Relaxed structures: P63/mmc Mg(10-10) on Cmc21 Si2N2O(110)

3 cells of Mg(10-10) on 2 of Si2N2O(110), with [0001] along [1-10]; the film is strained by +2.9% and −0.4% in the plane and −1.0% along its normal. The learned potential PET-MAD placed the film on the substrate, for up to three pairs of terminations. DFT then relaxed up to 6 Å on each side of the interface, with the rest of the substrate held and the rest of the film rigid, and the same atoms of each slab alone.

The interface (Mg30N32O16Si32), relaxed in r2SCAN+rVV10:
110
Lattice="0 5.2174 0 -9.6977 0 0 0 0 43.2" pbc="T T F"
N -8.97 2.259 6.643
N -4.121 2.259 6.643
Si -7.467 2.621 7.059
Si -2.618 2.621 7.059
O -6.883 4.103 7.169
O -2.034 4.103 7.169
N -6.517 1.462 7.801
N -1.668 1.462 7.801
Si -9.67 1.683 8.043
Si -4.821 1.683 8.043
Si -7.272 0.007 8.322
Si -2.423 0.007 8.322
N -8.953 0.19 8.61
N -4.104 0.19 8.61
O -9.477 2.77 9.277
O -4.628 2.77 9.277
Si -4.852 4.314 9.728
Si -0.003 4.314 9.728
N -6.53 4.71 9.786
N -1.681 4.71 9.786
N -8.95 4.506 11.266
N -4.102 4.506 11.266
Si -7.278 4.879 11.33
Si -2.429 4.879 11.33
O -7.019 1.174 11.86
O -2.17 1.174 11.86
N -6.524 3.775 12.421
N -1.675 3.775 12.421
Si -4.85 4.005 12.737
Si -0.001 4.005 12.737
Si -7.274 2.328 12.975
Si -2.425 2.328 12.975
N -8.948 2.558 13.291
N -4.1 2.558 13.291
O -9.443 5.16 13.851
O -4.594 5.16 13.851
Si -4.85 1.455 14.386
Si -0.001 1.455 14.386
N -6.524 1.84 14.451
N -1.675 1.84 14.451
N -8.948 1.605 15.928
N -4.1 1.605 15.928
Si -7.274 1.991 15.993
Si -2.425 1.991 15.993
O -7.019 3.503 16.529
O -2.17 3.503 16.529
N -6.524 0.887 17.089
N -1.675 0.887 17.089
Si -4.85 1.118 17.405
Si -0.001 1.118 17.405
Si -7.274 4.658 17.643
Si -2.425 4.658 17.643
N -8.948 4.888 17.959
N -4.1 4.888 17.959
O -9.443 2.272 18.52
O -4.594 2.272 18.52
Si -0.006 3.783 19.043
Si -4.852 3.785 19.053
N -1.683 4.139 19.12
N -6.525 4.177 19.121
N -4.104 3.946 20.605
N -8.96 3.953 20.585
Si -7.277 4.325 20.664
Si -2.422 4.311 20.667
O -2.182 0.629 21.124
O -6.98 0.585 21.255
N -6.534 3.202 21.735
N -1.697 3.216 21.824
Si -9.693 3.385 22.029
Si -4.858 3.397 22.044
Si -2.413 1.691 22.348
Si -7.259 1.757 22.353
N -8.972 1.923 22.537
N -4.101 1.957 22.598
O -9.327 4.484 23.218
O -4.686 4.51 23.314
Si -9.682 0.864 23.741
N -1.705 1.03 23.761
Si -4.873 0.99 23.863
N -6.52 1.487 23.872
Mg -2.714 4.513 24.774
Mg -5.912 3.574 25.015
Mg -9.113 3.863 25.223
Mg -7.611 1.166 25.709
Mg -1.269 1.65 25.924
Mg -4.255 1.411 26.339
Mg -7.481 3.925 27.701
Mg -1.159 4.106 27.68
Mg -4.304 3.99 27.775
Mg -9.166 1.393 28.557
Mg -6.021 1.351 28.672
Mg -2.625 1.418 28.737
Mg -9.161 3.993 30.511
Mg -5.929 3.993 30.511
Mg -2.696 3.993 30.511
Mg -7.545 1.385 31.374
Mg -4.312 1.385 31.374
Mg -1.08 1.385 31.374
Mg -7.546 3.994 33.254
Mg -4.314 3.994 33.254
Mg -1.081 3.994 33.254
Mg -9.164 1.383 34.039
Mg -5.932 1.383 34.039
Mg -2.699 1.383 34.039
Mg -9.163 3.991 35.996
Mg -5.931 3.991 35.996
Mg -2.698 3.991 35.996
Mg -7.548 1.381 36.691
Mg -4.315 1.381 36.691
Mg -1.082 1.381 36.691

The strained slab of P63/mmc Mg(10-10) alone (Mg30), relaxed in r2SCAN+rVV10:
30
Lattice="0 5.2174 0 -9.6977 0 0 0 0 25.6" pbc="T T F"
Mg -9.197 4.005 7.019
Mg -5.965 4.005 7.02
Mg -2.732 4.005 7.02
Mg -7.581 1.396 7.678
Mg -4.348 1.396 7.679
Mg -1.116 1.396 7.678
Mg -7.581 4.002 9.681
Mg -4.349 4.003 9.681
Mg -1.116 4.002 9.681
Mg -9.197 1.393 10.448
Mg -5.965 1.394 10.449
Mg -2.732 1.394 10.448
Mg -9.197 4.003 12.367
Mg -5.965 4.003 12.367
Mg -2.732 4.003 12.367
Mg -7.581 1.394 13.23
Mg -4.349 1.394 13.23
Mg -1.116 1.394 13.23
Mg -7.582 4.004 15.109
Mg -4.35 4.004 15.109
Mg -1.117 4.004 15.109
Mg -9.2 1.393 15.894
Mg -5.968 1.393 15.894
Mg -2.735 1.393 15.894
Mg -9.2 4 17.852
Mg -5.967 4 17.852
Mg -2.734 4 17.852
Mg -7.584 1.391 18.546
Mg -4.351 1.391 18.546
Mg -1.119 1.391 18.546
